Relaxed surfaces of Hg3Te2Cl2 (I213)

Miller indices refer to the conventional cell with roughly a = 9.3 Å. A slab's termination, or an adsorbate's site, needn't be the most stable one. Unless it was free, the lattice is the bulk crystal's, which may come from another functional.

A (211) slab (12 Cl, 18 Hg and 12 Te atoms), relaxed in r2SCAN+rVV10 with the first 20 atoms held:
42
Lattice="8.0641 0 0 0 13.1686 0 0 0 27.4021" pbc="T T F"
Hg 5.038 2.06 11.409
Hg 5.714 11.523 11.648
Te 3.838 6.109 11.847
Cl 7.918 0.359 11.914
Hg 0.338 3.706 11.882
Cl 7.918 6.584 12.535
Hg 2.35 8.23 12.593
Te 3.838 0 12.669
Te 1.15 10.351 13.747
Cl 5.23 9.518 13.815
Te 1.926 3.292 14.022
Cl 5.815 3.292 14.022
Hg 5.038 6.17 14.261
Hg 0.338 1.232 14.733
Hg 7.726 8.644 15.211
Hg 0.338 4.938 15.45
Te 6.526 12.694 15.648
Cl 2.542 6.943 15.715
Hg 3.026 10.29 15.683
Cl 2.542 0 16.336
Cl 5.36 1.572 7.085
Hg 3.248 0.847 7.802
Te 1.079 12.54 8.137
Hg 7.91 1.539 9.119
Cl 2.577 2.767 9.767
Te 6.573 3.724 9.92
Cl 3.042 9.775 10.235
Te 7.262 9.926 10.219
Hg 2.235 12.245 10.653
Hg 5.701 7.964 11.101
Hg 5.118 1.728 16.29
Te 6.523 6.575 16.475
Cl 7.867 2.917 17.65
Te 3.811 3.664 17.707
Te 4.722 10.009 17.774
Cl 0.502 9.744 17.899
Hg 7.7 12.219 18.012
Hg 2.083 1.763 18.651
Hg 2.86 11.338 19.061
Hg 5.666 3.183 19.517
Te 1.045 12.99 20.225
Cl 6.979 2.743 21.377

A (100) slab (12 Cl, 18 Hg and 12 Te atoms), relaxed in r2SCAN+rVV10 with the first 14 atoms held:
42
Lattice="9.3116 0 0 0 9.3116 0 0 0 26.7385" pbc="T T F"
Hg 0 6.984 11.786
Te 2.664 6.648 12.035
Te 6.648 7.32 12.035
Hg 2.913 0 12.371
Hg 6.398 4.656 12.371
Te 6.648 1.992 12.707
Te 2.664 2.664 12.707
Hg 0 2.328 12.957
Cl 9.058 4.909 14.446
Cl 0.254 9.058 14.446
Hg 2.328 6.398 14.699
Hg 6.984 7.569 14.699
Cl 4.909 4.909 14.953
Cl 4.402 9.058 14.953
Te 7.321 2.104 7.362
Te 1.99 2.552 7.362
Hg 4.656 2.328 7.582
Hg 7.482 4.766 7.943
Hg 1.829 9.201 7.943
Te 2.037 6.575 8.055
Hg 4.656 6.984 8.147
Te 7.275 7.393 8.055
Cl 4.401 0.355 9.732
Cl 4.911 4.3 9.732
Hg 7.13 1.724 10.059
Hg 2.181 2.931 10.059
Cl 0.286 0.307 10.365
Cl 9.026 4.349 10.365
Te 7.301 1.978 16.438
Te 2.01 2.678 16.438
Hg 4.656 2.328 16.547
Hg 1.731 0.096 16.977
Hg 7.58 4.56 16.977
Te 1.999 6.771 17.388
Te 7.312 7.196 17.388
Hg 4.656 6.984 17.613
Hg 7.398 0.885 19.044
Hg 1.913 3.771 19.044
Cl 5.038 0.332 19.36
Cl 4.274 4.324 19.36
Cl 0.336 0.455 19.76
Cl 8.976 4.201 19.76

A (301) slab (16 Cl, 24 Hg and 16 Te atoms), relaxed in r2SCAN+rVV10 with the first 20 atoms held:
56
Lattice="9.3116 0 0 4.6558 14.7229 0 0 0 26.7541" pbc="T T F"
Hg 7.569 11.042 11.366
Cl 4.402 6.21 11.942
Te 11.304 12.826 12.315
Cl 9.565 6.05 12.423
Te 7.32 13.463 12.527
Hg 6.984 7.542 12.653
Hg 4.656 13.065 12.658
Hg 6.398 0.736 12.838
Hg 9.312 3.13 13.019
Hg 11.639 8.653 13.024
Te 2.664 2.732 13.15
Cl 4.909 10.146 13.254
Te 6.648 3.369 13.362
Cl 9.058 9.985 13.735
Hg 2.913 5.153 14.311
Cl 9.058 0.321 14.887
Te 6.648 6.937 15.259
Cl 4.909 0.16 15.368
Te 2.664 7.574 15.472
Hg 2.328 1.653 15.598
Te 11.953 14.564 7.316
Hg 4.615 0.132 7.457
Te 2.021 0.563 7.507
Hg 7.483 2.106 8.812
Te 1.985 4.011 9.121
Cl 9.126 12.084 9.098
Hg 4.595 4.167 9.547
Cl 4.869 11.928 9.594
Hg 11.577 13.287 9.671
Te 7.213 4.534 9.842
Hg 11.225 6.511 9.989
Hg 6.905 14.408 9.995
Te 7.245 8.617 10.203
Hg 4.628 9.294 10.227
Cl 4.926 1.218 10.446
Te 11.259 9.224 10.423
Cl 9.053 1.106 11.036
Hg 6.524 9.596 15.544
Hg 9.325 7.075 15.552
Hg 7.072 2.584 15.925
Te 12.076 11.603 15.989
Te 6.767 12.22 15.99
Hg 9.436 11.921 16.227
Cl 9.599 4.326 16.405
Hg 12.315 13.947 17.224
Cl 9.631 9.124 18.192
Hg 11.965 9.671 18.166
Te 2.036 1.335 18.286
Hg 2.33 3.956 18.319
Hg 4.696 0.714 18.374
Te 7.263 1.577 18.475
Hg 6.044 12.332 18.52
Cl 3.12 6.114 18.691
Cl 4.96 9.45 18.768
Cl 9.12 12.933 19.004
Cl 4.92 13.059 20.426

A (310) slab (16 Cl, 24 Hg and 16 Te atoms), relaxed in r2SCAN+rVV10 with the first 20 atoms held:
56
Lattice="9.3116 0 0 -4.6558 14.7229 0 0 0 25.727" pbc="T T F"
Cl -0.254 13.09 10.49
Hg 4.656 5.334 10.626
Cl 4.909 13.571 10.65
Te 7.32 5.464 11.023
Hg 2.328 8.283 10.991
Hg 2.913 0.736 11.547
Hg -2.328 7.912 12.102
Te 2.664 10.731 12.071
Cl 0.254 2.624 12.443
Hg 0 10.861 12.468
Cl 4.402 3.105 12.604
Te -2.664 10.518 12.708
Hg 1.742 5.153 13.019
Te 1.992 14.511 13.33
Cl 4.402 7.201 13.435
Cl 0.254 7.682 13.595
Hg 4.656 14.167 13.57
Hg 6.984 2.394 13.936
Te -1.992 14.298 13.968
Hg 2.913 9.57 14.491
Cl -0.87 8.185 7.05
Cl 5.147 5.164 7.325
Te -2.773 11.552 7.41
Cl -0.582 4.072 7.76
Hg -0.137 11.128 7.753
Te 2.478 11.028 7.987
Hg 6.197 3.203 8.155
Hg -2.415 14.001 8.441
Hg -1.593 6.656 8.685
Hg 2.34 13.492 8.963
Te 2.605 1.861 9.064
Cl 4.987 8.398 9.553
Hg -0.009 1.965 9.798
Te 6.674 1.291 9.928
Hg -3.06 10.86 10.054
Te 1.991 5.686 10.34
Hg 2.42 2.013 15.125
Te 7.282 4.825 15.062
Cl 0.382 11.526 15.269
Cl 4.31 11.93 15.484
Te 1.958 4.626 15.64
Hg 4.63 5.086 15.673
Hg 1.7 14.294 16.035
Cl -0.294 1.276 16.077
Te -2.698 8.86 16.186
Hg -0.087 8.579 16.382
Cl 4.925 1.885 16.478
Te 2.57 8.492 16.964
Hg -2.326 11.376 16.96
Hg 7.248 3.625 17.482
Hg 2.355 11.102 17.649
Te -1.94 13.837 17.866
Hg 4.745 14.015 18.098
Cl 5.232 5.465 18.2
Te 2.113 13.587 18.624
Cl 7.749 2.319 19.374

A (411) slab (20 Cl, 30 Hg and 20 Te atoms), relaxed in r2SCAN+rVV10 with the first 29 atoms held:
70
Lattice="13.1686 0 0 -6.5843 13.9674 0 0 0 26.4088" pbc="T T F"
Hg 1.232 11.249 11.149
Hg -4.524 12.03 11.425
Te -0.475 13.303 11.52
Cl 9.518 6.292 11.597
Hg 8.23 0.971 11.833
Hg 4.938 11.444 11.839
Cl 3.292 5.785 11.956
Hg 6.17 6.598 11.974
Te 6.584 13.527 12.311
Te 10.351 2.44 12.617
Cl 6.943 9.396 12.695
Hg -2.878 8.921 12.796
Te 3.292 1.768 13.092
Hg 1.232 3.49 13.344
Cl 0 9.565 13.292
Hg 8.644 4.27 13.62
Te -0.475 5.544 13.714
Cl 2.934 12.5 13.792
Hg 4.938 3.685 14.034
Hg 1.646 7.179 14.028
Cl -3.292 11.993 14.15
Hg -0.414 12.806 14.169
Te 6.584 5.768 14.506
Te 3.767 8.648 14.812
Cl 6.943 1.636 14.889
Hg 10.29 1.162 14.99
Te -3.292 7.976 15.287
Cl 0 1.805 15.487
Hg 7.816 9.697 15.539
Cl 3.831 11.891 6.262
Te 11.826 1.783 7.46
Hg 1.174 2.762 7.911
Te 3.565 4.011 8.179
Hg 3.786 11.005 8.417
Cl 2.256 0.397 9.021
Cl 6.577 11.252 8.956
Hg 8.048 5.038 9.176
Te 10.232 3.319 9.281
Te 6.184 7.029 9.257
Hg 2.079 5.916 9.466
Hg -1.472 5.576 9.685
Te 0.094 7.687 9.667
Cl 3.165 13.514 9.749
Hg 12.617 0.346 9.758
Hg 7.946 9.008 9.769
Te -2.863 10.182 10.386
Hg 3.611 2.681 10.573
Cl 0.428 3.426 10.568
Te 3.309 9.607 10.651
Cl 6.68 3.339 10.812
Te 6.259 11.84 15.615
Cl 2.888 4.76 15.717
Hg 2.126 10.493 15.942
Hg -1.372 9.725 16.073
Cl 9.909 4.348 16.158
Hg -0.538 5.006 16.373
Hg -4.9 13.443 16.498
Te -0.01 11.969 16.706
Cl 0.441 7.837 16.942
Te 3.841 0.956 16.967
Hg 3.524 7.303 17.11
Te 9.558 0.648 17.533
Hg 6.144 3.811 17.458
Hg 2.159 2.811 17.816
Hg 4.598 12.4 17.825
Hg 11.711 2.088 18.312
Cl 3.499 10.243 18.504
Te 0.103 4.215 18.873
Cl 3.539 6.131 19.119
Cl 6.509 13.73 19.119

A (510) slab (24 Cl, 36 Hg and 24 Te atoms), relaxed in r2SCAN+rVV10 with the first 32 atoms held:
84
Lattice="9.3116 0 0 -4.6558 23.74 0 0 0 25.1556" pbc="T T F"
Hg 2.328 3.081 10.443
Te 1.992 5.742 10.721
Te 6.648 9.78 10.844
Hg 2.913 19.631 10.782
Hg 0 9.47 11.124
Hg -2.328 12.441 11.121
Cl 0.254 21.616 11.438
Te 2.664 9.649 11.502
Cl 4.402 22.113 11.537
Hg 6.398 0.457 11.695
Cl -0.254 2.54 11.854
Te -1.992 15.004 11.888
Cl 4.909 3.038 11.953
Hg 2.328 12.212 12.269
Hg 4.656 15.183 12.267
Te 1.992 14.873 12.547
Hg 7.569 5.022 12.608
Te -2.664 18.911 12.67
Hg -2.328 21.572 12.947
Hg 0 18.601 12.95
Cl 4.909 7.006 13.264
Te 2.664 18.779 13.328
Cl -0.254 7.503 13.363
Hg 6.398 9.587 13.522
Te 2.664 0.395 13.715
Cl -0.254 11.671 13.68
Cl 4.909 12.168 13.779
Hg 0 0.574 14.093
Hg 2.328 21.342 14.096
Te 6.648 0.263 14.373
Hg -1.742 14.153 14.435
Te 1.992 4.302 14.496
Cl 1.028 4.791 6.457
Cl 3.667 8.294 7.167
Te 2.007 15.166 7.175
Hg 2.181 2.899 7.418
Cl 4.533 4.021 7.646
Hg 4.67 14.972 7.659
Te -2.035 15.196 7.932
Hg 2.231 17.737 7.888
Hg 1.795 6.761 8.207
Cl 0.135 8.624 8.181
Te 2.541 20.4 8.188
Hg -2.43 17.77 8.45
Te -2.74 20.399 8.766
Hg -0.107 20.494 8.824
Hg 3.2 10.042 8.902
Cl 4.296 12.382 8.907
Te 6.624 0.632 9.004
Te 2.508 0.751 9.013
Hg 6.656 3.303 9.376
Hg 9.235 0.31 9.688
Cl 0.218 12.388 9.702
Hg 1.627 14.728 9.85
Te 7.273 5.843 10.022
Cl 4.286 17.152 9.996
Cl 0.296 17.654 10.101
Hg 4.674 5.955 10.757
Te 7.242 4.155 15.146
Hg 2.54 6.918 15.077
Cl 4.941 16.213 15.06
Cl -0.412 16.674 15.184
Hg 4.515 3.746 15.402
Hg -3.053 19.003 15.363
Cl 4.847 21.35 15.444
Te 2.692 9.539 15.459
Hg 0.065 9.52 15.639
Hg 6.642 6.678 15.946
Te 6.729 9.364 16.201
Hg 4.5 13.315 16.394
Te 1.88 13.567 16.353
Cl -0.541 21.509 16.359
Hg -1.728 23.733 16.48
Hg 2.241 16.175 16.713
Hg 0.956 3.989 16.908
Te -2.157 13.371 17.011
Cl 0.752 1.08 17.129
Cl 4.58 1.828 17.235
Cl 4.382 5.917 17.206
Te 2.547 18.77 17.224
Hg -2.45 16.022 17.353
Hg -0.058 18.873 17.555
Te -2.711 18.6 18.039
Cl -0.136 4.445 18.898

A (100) slab (12 Cl, 18 Hg and 12 Te atoms), relaxed in r2SCAN+rVV10 with the first 20 atoms held:
42
Lattice="9.3116 0 0 0 9.3116 0 0 0 28.7344" pbc="T T F"
Cl 9.058 4.909 11.786
Cl 0.254 9.058 11.786
Hg 2.328 6.398 12.039
Hg 6.984 7.569 12.039
Cl 4.909 4.909 12.293
Cl 4.402 9.058 12.293
Hg 4.656 2.328 13.782
Te 7.32 1.992 14.031
Te 1.992 2.664 14.031
Hg 1.742 0 14.367
Hg 7.569 4.656 14.367
Te 1.992 6.648 14.703
Te 7.32 7.32 14.703
Hg 4.656 6.984 14.953
Cl 4.402 0.254 16.442
Cl 4.909 4.402 16.442
Hg 6.984 1.742 16.695
Hg 2.328 2.913 16.695
Cl 0.254 0.254 16.949
Cl 9.058 4.402 16.949
Cl 4.329 0.046 7.015
Cl 4.989 4.606 7.011
Hg 4.663 2.326 7.479
Te 2.647 6.676 9.362
Te 6.666 7.292 9.362
Hg 0.001 6.985 9.477
Hg 2.844 0.017 9.934
Hg 0.002 2.328 9.939
Hg 6.471 4.64 9.936
Te 6.676 1.991 9.988
Te 2.64 2.666 9.985
Te 2.64 6.646 18.749
Te 6.676 7.32 18.746
Hg 6.471 4.671 18.798
Hg 0.002 6.983 18.796
Hg 2.844 9.294 18.801
Hg 0.001 2.327 19.257
Te 6.666 2.019 19.373
Te 2.647 2.635 19.372
Hg 4.663 6.986 21.256
Cl 4.989 4.706 21.723
Cl 4.329 9.266 21.72

A (201) slab (20 Cl, 30 Hg and 20 Te atoms), relaxed in r2SCAN+rVV10 with the first 29 atoms held:
70
Lattice="9.3116 0 0 0 20.8213 0 0 0 26.3488" pbc="T T F"
Cl 4.909 10.524 11.117
Hg 4.656 7.549 11.294
Te 7.32 7.137 11.367
Hg 2.328 11.969 11.556
Te 1.992 7.738 11.668
Te 6.648 17.248 11.968
Hg 6.984 13.016 12.08
Hg 0 17.436 12.342
Te 2.664 17.848 12.269
Cl 0.254 14.462 12.519
Cl 4.402 4.504 12.746
Hg 7.569 9.37 12.859
Hg 6.398 19.78 12.859
Cl 4.402 14.235 12.972
Cl 0.254 4.278 13.199
Te 2.664 0.891 13.449
Hg 0 1.303 13.376
Hg 6.984 5.723 13.638
Te 6.648 1.492 13.75
Te 1.992 11.001 14.05
Hg 2.328 6.77 14.162
Hg 4.656 11.19 14.424
Te 7.32 11.602 14.351
Cl 4.909 8.215 14.601
Cl 9.058 19.079 14.828
Hg 2.913 3.123 14.941
Hg 1.742 13.534 14.941
Cl 9.058 7.988 15.055
Cl 4.909 18.853 15.281
Te 7.245 19.819 7.243
Hg 4.687 20.499 7.815
Te 2.174 0.739 8.215
Cl 4.007 17.926 8.265
Hg 7.852 1.137 8.804
Cl 0.365 17.263 8.936
Te 2.604 13.434 9.29
Hg 9.278 13.982 9.473
Hg 7.125 18.271 9.504
Te 7.791 3.706 9.55
Te 6.665 14.177 9.697
Hg 2.126 19.134 9.886
Hg 5.286 3.15 10.162
Te 2.651 2.487 10.384
Cl 5.248 0.207 10.506
Hg 1.782 5.078 10.928
Cl 9.198 10.55 10.878
Cl 9.016 20.577 10.915
Hg 2.945 15.501 10.982
Te 7.2 15.557 15.391
Te 2.287 16.095 15.419
Hg 2.358 20.431 15.84
Hg 6.835 7.412 16.13
Te 6.573 4.716 16.183
Hg 6.769 0.483 16.261
Hg 9.278 4.487 16.327
Te 2.524 5.366 16.449
Hg 4.668 15.129 16.368
Cl 0.171 1.893 16.602
Hg 7.487 17.771 16.85
Cl 4.478 1.926 16.991
Cl 4.546 12.644 16.961
Hg 8.534 14.004 17.05
Cl 0.474 12.172 17.794
Hg 1.582 17.067 17.871
Hg 4.621 19.183 18.426
Te 1.989 19.75 18.422
Te 7.228 19.869 18.509
Cl 4.351 16.493 18.779
Hg 2.16 3.053 19.137
Cl 9.033 15.9 19.101

A (501) slab (24 Cl, 36 Hg and 24 Te atoms), relaxed in r2SCAN+rVV10 with the first 36 atoms held:
84
Lattice="9.3116 0 0 4.6558 23.74 0 0 0 26.903" pbc="T T F"
Hg 4.656 14.494 11.017
Te 7.32 18.911 10.961
Te 11.304 19.57 11.093
Cl 4.402 7.603 11.158
Cl 9.565 7.503 11.655
Hg 6.984 9.013 11.698
Hg 7.569 21.457 11.813
Hg 2.328 10.161 11.928
Cl 4.909 11.671 11.971
Cl 9.058 11.572 12.468
Te 11.304 23.345 12.533
Hg 9.312 4.68 12.608
Te 2.664 0.263 12.665
Hg 6.398 2.283 12.726
Te 2.664 4.302 12.787
Hg 4.656 23.625 12.844
Te 6.648 4.961 12.919
Cl 4.402 16.734 12.984
Cl 9.565 16.634 13.481
Hg 6.984 18.144 13.524
Hg 2.913 6.848 13.639
Hg 11.639 19.292 13.754
Cl 4.909 20.802 13.797
Cl 9.058 20.702 14.295
Te 6.648 8.736 14.359
Hg 9.312 13.811 14.435
Te 2.664 9.394 14.491
Hg 6.398 11.413 14.552
Te 2.664 13.433 14.614
Hg 9.312 9.016 14.67
Te 6.648 14.091 14.745
Cl 9.058 2.124 14.81
Cl 4.909 2.025 15.307
Hg 2.328 3.535 15.35
Hg 12.225 15.979 15.465
Hg 6.984 4.683 15.58
Te 7.334 0.611 7.281
Te 2.101 1.706 7.435
Hg 4.681 0.956 7.471
Hg 6.103 22.97 8.122
Hg 7.539 3.222 8.181
Te 7.386 5.817 8.628
Te 2.142 5.063 8.837
Cl 4.658 21.219 8.754
Hg 4.767 5.477 8.909
Cl 8.683 22.318 8.929
Te 7.318 9.889 9.157
Te 11.323 10.386 9.248
Hg 4.671 10.169 9.326
Hg 1.861 7.648 9.372
Hg 11.694 23.707 9.902
Cl 5.074 2.464 9.992
Hg 2.405 1.507 10.252
Hg 7.539 12.421 10.252
Cl 8.997 2.251 10.514
Te 11.361 14.23 10.51
Te 7.259 14.998 10.717
Hg 11.119 16.796 11.092
Hg 4.654 19.241 11.135
Cl 9.497 6.219 15.37
Cl 4.469 6.042 15.875
Te 6.633 17.794 16.17
Te 6.7 23.003 16.158
Te 11.941 18.5 16.335
Te 11.857 22.732 16.266
Hg 9.295 18.03 16.551
Hg 2.615 11.839 16.906
Hg 6.588 20.414 16.869
Hg 9.262 22.73 17.038
Cl 9.604 11.068 17.069
Hg 7.47 1.457 17.268
Cl 4.882 11.163 17.401
Hg 6.719 14.653 17.492
Cl 9.055 15.264 17.925
Te 1.94 3.735 18.014
Hg 4.598 3.455 18.139
Hg 1.67 1.021 18.243
Te 7.241 3.963 18.182
Cl 4.44 15.008 18.198
Cl 8.986 20.339 18.333
Hg 13.114 21.623 18.302
Cl 4.368 0.745 19.139
Cl 5.113 20.009 19.413
Cl 9.042 0.193 19.72

A (501) slab (36 Cl, 54 Hg and 36 Te atoms), relaxed in r2SCAN+rVV10 with the first 39 atoms held:
126
Lattice="9.3116 0 0 4.6558 23.74 0 0 0 32.3814" pbc="T T F"
Hg 11.639 19.292 13.754
Cl 4.909 20.802 13.797
Cl 9.058 20.702 14.295
Te 6.648 8.736 14.359
Hg 9.312 13.811 14.435
Te 2.664 9.394 14.491
Hg 6.398 11.413 14.552
Te 2.664 13.433 14.614
Hg 9.312 9.016 14.67
Te 6.648 14.091 14.745
Cl 9.058 2.124 14.81
Cl 4.909 2.025 15.307
Hg 2.328 3.535 15.35
Hg 12.225 15.979 15.465
Hg 6.984 4.683 15.58
Cl 9.565 6.193 15.623
Cl 4.402 6.093 16.121
Te 6.648 17.866 16.185
Te 11.975 18.525 16.317
Hg 9.312 22.942 16.261
Hg 6.398 20.544 16.378
Te 11.975 22.563 16.44
Hg 9.312 18.147 16.496
Cl 9.058 11.255 16.636
Te 6.648 23.222 16.571
Cl 4.909 11.156 17.133
Hg 11.639 12.666 17.177
Hg 7.569 1.37 17.291
Hg 6.984 13.814 17.406
Cl 9.565 15.323 17.45
Cl 4.402 15.224 17.947
Te 1.992 3.257 18.011
Te 7.32 3.916 18.143
Hg 4.656 8.333 18.087
Hg 1.742 5.935 18.204
Hg 4.656 3.537 18.322
Te 7.32 7.954 18.266
Te 1.992 8.613 18.398
Cl 9.058 20.386 18.462
Te 7.434 0.569 7.388
Te 2.162 1.523 7.445
Hg 4.765 0.823 7.62
Hg 6.197 22.739 8.001
Hg 7.587 3.188 8.234
Cl 4.848 20.857 8.378
Te 7.42 5.778 8.682
Te 2.183 4.982 8.857
Hg 4.804 5.411 8.952
Cl 8.756 22.228 8.988
Te 7.347 9.855 9.145
Te 11.329 10.308 9.237
Hg 1.916 7.579 9.334
Hg 4.684 10.059 9.408
Hg 7.163 0.028 10.029
Cl 5.091 2.353 10.089
Hg 2.357 1.37 10.22
Hg 7.504 12.384 10.199
Te 11.347 14.17 10.501
Cl 9.067 2.292 10.629
Hg 4.649 14.532 10.76
Te 7.27 14.951 10.768
Te 7.323 18.906 10.959
Cl 4.47 7.632 11.054
Hg 11.134 16.744 11.082
Hg 4.663 19.185 11.106
Te 11.316 19.492 11.053
Cl 9.595 7.507 11.679
Hg 7.145 8.991 11.72
Cl 4.907 11.569 11.849
Hg 2.184 10.188 11.956
Hg 7.557 21.379 12.022
Cl 9.042 11.488 12.479
Hg 9.314 4.763 12.636
Te 11.414 23.254 12.616
Te 2.733 0.267 12.664
Te 2.646 4.309 12.778
Te 6.649 4.898 12.883
Cl 4.373 16.816 12.891
Hg 6.452 2.204 13.019
Hg 4.739 23.696 13.094
Cl 9.611 16.663 13.492
Hg 7.104 18.042 13.542
Hg 2.938 6.808 13.783
Cl 4.934 20.351 18.888
Cl 4.847 0.638 19.077
Hg 7.692 10.496 19.142
Hg 11.626 21.979 19.083
Hg 6.859 22.907 19.29
Cl 9.029 0.487 19.662
Te 11.298 12.41 19.858
Hg 11.209 15.092 19.909
Te 7.426 17.145 19.857
Te 7.281 13.039 19.974
Te 11.466 17.741 20.001
Hg 4.67 12.422 20.088
Cl 4.481 5.767 20.207
Hg 4.787 17.33 20.241
Cl 9.517 5.686 20.791
Hg 7.556 19.618 20.823
Hg 6.963 7.48 20.917
Cl 4.808 9.823 21
Hg 2.201 8.459 21.113
Cl 9.127 9.781 21.472
Te 6.611 2.773 21.585
Te 2.488 2.474 21.658
Te 11.246 21.399 21.683
Te 7.236 22.074 21.854
Hg 4.586 21.651 22.053
Hg 9.201 2.603 22.404
Hg 2.777 5.055 22.355
Hg 7.813 15.839 22.369
Hg 6.482 0.25 22.55
Cl 5.478 15.197 22.625
Hg 11.092 18.059 22.787
Cl 10.079 15.142 22.894
Cl 4.082 18.688 23.36
Hg 6.253 4.646 23.536
Cl 8.803 18.43 23.549
Te 2.602 7.436 23.592
Te 6.635 7.354 23.58
Hg 9.281 6.867 23.655
Cl 8.939 0.21 23.817
Hg 3.703 1.678 23.875
Cl 8.996 4.258 24.565
Cl 9.652 23.689 24.921
Cl 4.401 3.861 25.202

A (110) slab (16 Cl, 24 Hg and 16 Te atoms), relaxed in r2SCAN+rVV10 with the first 24 atoms held:
56
Lattice="8.0641 0 0 2.688 15.2058 0 0 0 26.2575" pbc="T T F"
Cl 7.918 5.495 10.539
Cl 5.23 13.098 10.539
Cl 5.23 2.315 10.897
Te 3.838 6.251 10.897
Cl 2.542 9.918 10.897
Te 9.214 13.853 10.897
Hg 2.35 4.04 11.311
Hg 7.726 11.643 11.311
Te 1.15 1.627 11.372
Te 6.526 9.229 11.372
Hg 5.714 5.23 12.543
Hg 3.026 12.833 12.543
Te 9.214 7.329 13.714
Te 6.526 14.932 13.714
Hg 5.714 1.662 13.775
Hg 3.026 9.265 13.775
Cl 3.127 3.801 14.189
Te 7.302 3.801 14.189
Te 4.614 11.404 14.189
Cl 8.503 11.404 14.189
Cl 5.23 7.396 14.548
Cl 10.606 14.999 14.548
Hg 2.35 1.189 15.421
Hg 7.726 8.792 15.421
Te 6.64 3.619 7.121
Te 3.928 11.202 7.128
Hg 5.96 12.953 7.537
Te 4.671 0.013 7.615
Hg 8.663 5.359 7.556
Cl 0.361 0.036 7.765
Te 2.127 7.525 7.825
Cl 5.848 7.629 7.787
Cl 2.674 3.554 8.139
Cl 8.011 11.147 8.123
Hg 5.124 5.116 8.769
Hg 2.398 12.704 8.761
Hg 7.61 2.302 9.273
Hg 4.928 9.909 9.274
Hg 2.896 0.831 9.424
Hg 8.273 8.434 9.434
Hg 2.491 6.035 15.652
Hg 7.679 13.656 15.789
Hg 5.587 4.333 16.179
Hg 3.076 12.224 16.23
Cl 5.123 1.709 17.188
Cl 2.523 9.318 17.247
Te 1.066 2.497 17.403
Hg 7.549 0.341 17.508
Hg 4.824 7.887 17.551
Te 6.58 9.96 17.596
Cl 5.296 13.533 17.553
Te 3.836 5.408 17.937
Te 9.237 13.082 17.94
Hg 8.381 8.525 18.886
Hg 2.939 0.796 18.985
Cl 1.515 7.068 20.244

A (110) slab (16 Cl, 24 Hg and 16 Te atoms), relaxed in r2SCAN+rVV10 with the first 24 atoms held:
56
Lattice="8.0641 0 0 2.688 15.2058 0 0 0 26.2575" pbc="T T F"
Cl 7.918 5.495 10.539
Cl 5.23 13.098 10.539
Cl 5.23 2.315 10.897
Te 3.838 6.251 10.897
Cl 2.542 9.918 10.897
Te 9.214 13.853 10.897
Hg 2.35 4.04 11.311
Hg 7.726 11.643 11.311
Te 1.15 1.627 11.372
Te 6.526 9.229 11.372
Hg 5.714 5.23 12.543
Hg 3.026 12.833 12.543
Te 9.214 7.329 13.714
Te 6.526 14.932 13.714
Hg 5.714 1.662 13.775
Hg 3.026 9.265 13.775
Cl 3.127 3.801 14.189
Te 7.302 3.801 14.189
Te 4.614 11.404 14.189
Cl 8.503 11.404 14.189
Cl 5.23 7.396 14.548
Cl 10.606 14.999 14.548
Hg 2.35 1.189 15.421
Hg 7.726 8.792 15.421
Te 6.629 3.608 7.122
Te 3.923 11.201 7.127
Hg 8.644 5.364 7.549
Hg 5.94 12.964 7.538
Te 7.403 15.186 7.675
Cl 0.401 0.028 7.775
Te 2.092 7.546 7.772
Cl 5.819 7.629 7.789
Cl 2.656 3.558 8.127
Cl 8.007 11.156 8.115
Hg 5.103 5.105 8.762
Hg 2.397 12.707 8.76
Hg 7.615 2.301 9.271
Hg 4.917 9.914 9.282
Hg 2.895 0.835 9.424
Hg 8.258 8.446 9.411
Hg 2.495 6.038 15.651
Hg 7.679 13.661 15.791
Hg 5.588 4.33 16.181
Hg 3.074 12.224 16.23
Cl 5.131 1.706 17.19
Cl 2.529 9.325 17.267
Te 1.104 2.48 17.436
Hg 7.555 0.347 17.52
Hg 4.825 7.891 17.558
Te 6.59 9.957 17.602
Cl 5.304 13.494 17.551
Te 3.838 5.41 17.937
Te 9.237 13.087 17.94
Hg 8.385 8.513 18.89
Hg 2.959 0.741 19.008
Cl 1.509 7.039 20.24
